Relaxed structures: In0.25Ga0.75As0.3125P0.6875/In0.125Al0.875P on GaAs(001)

Each layer is strained to the substrate's lattice, and an alloy is one quasirandom cell.

A superlattice of the two layers (Al20As6Ga17In11P42), relaxed in r2SCAN:
96
Lattice="7.9917 0 0 0 7.9917 0 0 0 32.845" pbc="T T T"
Ga 0.063 4.009 0.72
In 0.101 7.966 0.681
Ga 3.88 7.971 0.708
Ga 3.933 4.007 0.768
P 6.005 3.997 1.938
As 5.898 7.989 2.021
P 1.99 4.009 2.176
P 2.081 7.98 2.247
Ga 2.011 2.013 3.545
In 5.986 2.065 3.535
In 5.979 5.926 3.543
Ga 2.013 5.979 3.543
P 0.103 5.981 4.931
P 0.09 2.01 4.953
P 3.908 2.022 4.973
P 3.892 5.97 4.968
Ga 0.006 7.976 6.23
Ga 3.987 7.987 6.248
Ga 0.052 4.011 6.271
Ga 3.945 4.002 6.287
P 5.989 4.076 7.516
P 6 7.913 7.53
P 2.002 3.992 7.644
As 1.985 0.014 7.671
Ga 5.979 5.982 8.924
In 6.019 2.009 8.987
Ga 1.968 2.072 9.021
Ga 2.004 5.934 8.981
As 7.99 5.899 10.337
P 0.102 2.111 10.424
As 3.985 5.99 10.401
As 3.895 1.999 10.486
In 0.098 0.027 11.825
Ga 0.047 3.98 11.85
Ga 3.971 4.01 11.853
Ga 3.897 7.975 11.859
P 5.995 3.988 13.078
As 5.905 0.008 13.193
P 2.027 4.005 13.245
P 2.089 7.989 13.382
Ga 2.038 5.953 14.639
Ga 2.048 2.044 14.657
In 5.959 2.077 14.708
In 5.97 5.915 14.69
P 0.121 2.111 16.037
P 0.131 5.882 16.01
P 3.875 5.968 16.127
P 3.887 2.024 16.17
Al 0.076 4.013 17.437
In 0.065 7.979 17.411
Al 3.936 7.973 17.431
Al 3.935 4.015 17.475
P 6.009 4.098 18.669
P 5.903 7.89 18.736
P 2.097 0 18.92
P 1.996 3.998 18.866
In 5.984 2.013 20.124
Al 5.985 5.98 20.126
Al 2.013 2.008 20.195
Al 2.012 5.985 20.194
P 4.014 5.983 21.496
P 7.979 5.996 21.476
P 0.082 1.995 21.56
P 3.918 2.003 21.583
Al 0.009 4.01 22.829
Al 3.991 4.01 22.833
Al 0.008 7.976 22.832
Al 3.991 7.974 22.838
P 5.998 -0.001 24.145
P 2.009 4.006 24.141
P 5.986 3.994 24.128
P 1.996 7.98 24.159
Al 5.981 5.983 25.449
Al 2.01 2.008 25.459
Al 5.982 2.006 25.455
Al 2.009 5.983 25.455
P 7.988 2.087 26.737
P 0.004 5.902 26.712
P 4 1.984 26.804
P 3.988 6.004 26.778
Al 0.004 4.009 28.123
Al 3.992 4.009 28.087
Al 3.985 7.974 28.142
In 0.008 7.976 28.155
P 2.021 3.996 29.429
P 5.972 4.091 29.399
P 5.886 7.892 29.539
P 2.102 7.991 29.584
Al 2.03 2.047 30.814
Al 2.027 5.943 30.814
In 5.944 2.037 30.889
Al 5.948 5.948 30.875
P 0.025 5.878 32.093
P 0.125 2.105 32.178
P 3.948 5.959 32.224
P 3.849 2.021 32.309
